Relaxed surfaces of Ba3Pd2O4Br2 (I4/mmm)

Miller indices refer to the conventional cell with roughly a = 4.1 Å, c = 25.1 Å. A slab's termination, or an adsorbate's site, needn't be the most stable one. Unless it was free, the lattice is the bulk crystal's, which may come from another functional.

A (001) slab (3 Ba, 2 Br, 4 O and 2 Pd atoms), relaxed in r2SCAN+rVV10:
11
Lattice="4.1333 0 0 0 4.1333 0 0 0 26.1042" pbc="T T F"
Br 0 0 7.844
Ba 2.067 2.067 9.339
O 2.067 0 11.149
O 0 2.067 11.149
Pd 0 0 11.354
Ba 2.067 2.067 13.052
Pd 0 0 14.75
O 2.067 0 14.955
O 0 2.067 14.955
Ba 2.067 2.067 16.765
Br 0 0 18.26

A (318) slab (27 Ba, 18 Br, 36 O and 18 Pd atoms), relaxed in r2SCAN+rVV10 with the first 37 atoms held:
99
Lattice="13.0705 0 0 3.9212 13.644 0 0 0 26.757" pbc="T T F"
Br 5.228 10.769 11.404
Pd 9.149 7.075 11.522
Pd 13.071 3.443 11.613
Br 7.842 13.393 11.731
O 7.189 7.517 12.046
O 13.724 7.517 12.046
Ba 11.763 9.439 11.956
Ba 2.614 5.509 12.171
O 4.575 3.502 12.296
O 11.11 3.502 12.296
Ba 6.535 1.58 12.386
Br 14.378 11.27 12.612
Pd 5.228 7.575 12.729
Pd 9.149 3.944 12.821
Br 13.071 0.25 12.938
Ba 7.842 9.94 13.163
O 3.268 8.017 13.253
O 9.803 8.017 13.253
Ba 11.763 6.01 13.378
O 7.189 4.003 13.504
O 13.724 4.003 13.504
Ba 2.614 2.08 13.594
Br 10.456 11.771 13.819
Pd 14.378 8.076 13.936
Pd 5.228 4.445 14.028
Br 9.149 0.75 14.145
Ba 3.921 10.441 14.371
O 5.882 8.518 14.461
O 12.417 8.518 14.461
Ba 7.842 6.511 14.586
O 3.268 4.504 14.711
O 9.803 4.504 14.711
Ba 11.763 2.581 14.801
Br 6.535 12.272 15.026
Pd 10.456 8.577 15.144
Pd 14.378 4.946 15.235
Br 5.228 1.251 15.353
O 8.358 3.789 7.749
Br 6.407 11.664 7.84
Pd 6.942 5.091 7.878
O 5.604 6.385 8.334
Ba 10.688 7.672 8.419
Ba 4.798 0.116 8.604
Ba 1.139 3.922 8.613
Pd 7.075 2.734 8.74
O 12.284 5.728 8.684
O 2.998 1.882 8.825
Br 12.974 9.758 8.858
Br 8.017 0.374 9.065
Pd 3.871 6.288 9.212
Br 15.569 12.418 9.154
Ba 6.652 8.474 9.533
Ba 10.279 4.345 9.687
O 1.909 6.14 9.666
O 8.569 6.553 9.679
Ba 1.171 0.379 9.946
O 12.431 2.535 9.94
O 5.614 2.179 9.966
Br 9.308 10.368 9.962
Pd 13.062 6.53 10.339
Pd 3.79 2.807 10.403
Ba 15.554 8.972 10.653
O 4.578 7.316 10.803
O 11.114 7.055 10.852
Ba 6.55 4.998 11.033
Ba 10.486 1.059 11.126
O 1.921 3.028 11.164
O 8.504 3.07 11.183
O 15.023 8.95 15.574
O 8.535 8.993 15.593
Ba 13.041 10.961 15.631
Ba 3.906 7.022 15.724
O 12.412 4.965 15.905
O 5.878 4.704 15.954
Ba 7.973 3.048 16.104
Pd 10.465 5.49 16.418
Pd 6.666 9.213 16.354
Br 1.148 1.653 16.795
O 11.096 9.486 16.817
O 4.842 9.841 16.791
Ba 9.285 11.642 16.811
O 1.888 5.467 17.078
O 8.547 5.881 17.091
Ba 13.248 7.675 17.07
Ba 3.804 3.546 17.224
Pd 6.585 5.733 17.545
Br 11.879 13.246 17.603
Br 15.51 11.647 17.692
Br 10.553 2.262 17.899
O 7.459 10.138 17.932
Pd 3.381 9.286 18.017
O 11.243 6.293 18.073
Ba 9.317 8.098 18.144
Ba 5.659 11.904 18.153
Ba 12.839 4.348 18.338
O 4.853 5.636 18.423
Br 4.049 0.356 18.917
Pd 3.514 6.929 18.879
O 15.169 8.231 19.008

A (211) slab (18 Ba, 12 Br, 24 O and 12 Pd atoms), relaxed in r2SCAN+rVV10 with the first 26 atoms held:
66
Lattice="9.2422 0 0 2.7727 12.6364 0 0 0 26.7219" pbc="T T F"
Ba 4.621 4.04 11.315
O 9.242 2.235 11.448
Ba 4.621 0.338 11.587
O 2.773 11.077 11.726
Ba 7.394 9.272 11.859
Br 7.394 5.544 12.132
Pd 7.394 2.096 12.385
O 2.773 2.303 12.37
O 5.545 11.145 12.648
Pd 10.166 11.352 12.633
Br 10.166 7.904 12.886
Ba 0.924 4.175 13.159
O 5.545 2.37 13.291
Ba 0.924 0.473 13.43
O 8.318 11.213 13.57
Ba 3.697 9.407 13.702
Br 3.697 5.679 13.975
Pd 3.697 2.231 14.228
O 8.318 2.438 14.213
O 11.091 11.28 14.491
Pd 6.47 11.487 14.476
Br 6.47 8.039 14.729
Ba 6.47 4.311 15.002
O 1.848 2.505 15.135
Ba 6.47 0.608 15.274
O 4.621 11.348 15.413
O 6.372 0.181 7.789
Br 5.544 3.962 7.845
Ba 2.25 0.406 7.886
Br 8.577 9.073 7.951
Ba 5.396 9.186 8.246
Pd 5.069 1.444 8.5
Pd 7.856 11.574 8.606
O 0.725 1.89 8.849
O 3.705 10.906 8.924
Ba 8.362 3.765 9.456
O 3.571 2.07 9.706
Ba 8.146 0.162 9.772
O 6.376 10.744 9.842
Br 1.691 5.638 10.015
Ba 11.05 9.211 10.104
Pd 1.788 2.007 10.564
O 6.54 2.143 10.618
Br 4.674 7.599 10.814
Pd 4.606 11.138 10.763
O 9.294 10.965 10.892
Ba 9.267 9.602 15.746
O 4.563 2.583 15.957
Pd 9.295 2.5 16.064
O 7.316 11.482 16.237
Pd 2.865 11.613 16.339
Br 9.066 5.984 16.386
Ba 2.799 4.49 16.767
Br 2.926 8.01 16.769
O 7.504 2.825 16.93
O 10.344 11.548 17.135
Ba 2.834 0.856 17.28
Ba 5.49 9.862 17.458
O 1.095 2.875 17.761
O 3.895 11.708 17.96
Pd 6.136 1.971 18.177
Pd 9.067 12.077 18.471
Br 5.292 4.448 18.831
Ba 8.532 3.936 18.892
O 4.985 0.692 19.041
Br 8.311 9.697 19.126
